Relaxed crystal structures

ReI3 (R-3m), relaxed in r2SCAN:
{"group": "R-3m", "cell": {"a": 11.387, "c": 25.663}, "sites": [["Re", "18h", 0.0722, 0.9278, 0.2796], ["I", "18h", 0.8392, 0.1608, 0.2812], ["I", "18h", 0.1081, 0.8919, 0.1807], ["I", "18h", 0.1076, 0.8924, 0.3835]]}

ReBr3 (R-3m), relaxed in r2SCAN:
{"group": "R-3m", "cell": {"a": 10.727, "c": 23.316}, "sites": [["Re", "18h", 0.0756, 0.9244, 0.2784], ["Br", "18h", 0.8413, 0.1587, 0.2799], ["Br", "18h", 0.1064, 0.8936, 0.178], ["Br", "18h", 0.1063, 0.8937, 0.3843]]}

ReN3 (Pmmn), relaxed in r2SCAN:
{"group": "Pmmn", "origin": 2, "cell": {"a": 3.981, "b": 2.898, "c": 7.408}, "sites": [["Re", "2a", 0.25, 0.25, 0.6469], ["N", "2b", 0.25, 0.75, 0.4496], ["N", "4f", 0.9098, 0.25, 0.17]]}

ReB3 (P-6m2), relaxed in r2SCAN:
{"group": "P-6m2", "cell": {"a": 2.918, "c": 13.671}, "sites": [["Re", "1a", 0, 0, 0], ["Re", "2h", "1/3", "2/3", 0.2718], ["B", "2h", "1/3", "2/3", 0.109], ["B", "2g", 0, 0, 0.162], ["B", "2g", 0, 0, 0.3764], ["B", "2h", "1/3", "2/3", 0.4362], ["B", "1b", 0, 0, 0.5]]}

ReB3 (P63/mmc), relaxed in r2SCAN:
{"group": "P6_3/mmc", "cell": {"a": 5.217, "c": 6.061}, "sites": [["Re", "2b", 0, 0, 0.25], ["Re", "2c", "1/3", "2/3", 0.25], ["B", "12i", 0.3348, 0, 0]]}

ReB3 (P63/mmc), relaxed in r2SCAN:
{"group": "P6_3/mmc", "cell": {"a": 2.873, "c": 9.243}, "sites": [["Re", "2b", 0, 0, 0.25], ["B", "2a", 0, 0, 0], ["B", "4f", "1/3", "2/3", 0.0869]]}
